Relaxed structures: R-3m Sr3V2O8(0001) on P63/mmc WSe2(0001)

1 cell of Sr3V2O8(0001) on 3 of WSe2(0001), with [11-20] along [1-100]; the film is strained by +2.4% and +2.4% in the plane and −1.3% along its normal. The learned potential PET-MAD placed the film on the substrate, for up to three pairs of terminations. DFT then relaxed up to 6 Å on each side of the interface, with the rest of the substrate held and the rest of the film rigid, and the same atoms of each slab alone.

The strained slab of R-3m Sr3V2O8(0001) alone (24 O, 9 Sr and 6 V atoms), relaxed in r2SCAN+rVV10:
39
Lattice="0 5.7146 0 -4.949 -2.8573 0 0 0 32" pbc="T T F"
Sr -1.989 -1.105 6.966
O -4.232 -2.237 7.165
O -1.952 1.37 7.393
O -4.877 0.465 7.575
V -0.361 1.702 7.94
O -2.166 4.269 9.211
Sr -3.677 1.942 9.333
O -0.296 1.341 9.603
V -2.072 4.5 10.885
O -2.993 0.154 11.352
O -0.436 4.654 11.377
O -2.729 3.044 11.511
Sr -0.428 1.643 12.012
Sr -3.728 1.642 13.362
O -3.702 -1.373 13.983
O -1.402 0.273 13.987
O -1.126 3.173 13.984
V -2.077 4.499 14.542
O -3.73 1.643 15.767
Sr -0.426 1.646 15.999
O -2.079 4.495 16.231
V -3.727 1.643 17.456
O -4.399 0.154 18.014
O -2.101 1.801 18.012
O -4.678 2.97 18.015
Sr -2.078 4.5 18.637
Sr -0.428 1.642 19.986
O -0.365 4.354 20.482
O -2.786 0.296 20.612
O -2.99 3.116 20.651
V -3.728 1.64 21.114
O -0.621 1.359 22.389
Sr -1.799 4.625 22.674
O -3.972 1.593 22.786
V -0.346 1.617 24.048
O -3.675 -0.815 24.416
O -1.427 2.836 24.576
O -0.757 0.149 24.824
Sr -3.59 1.627 25.04
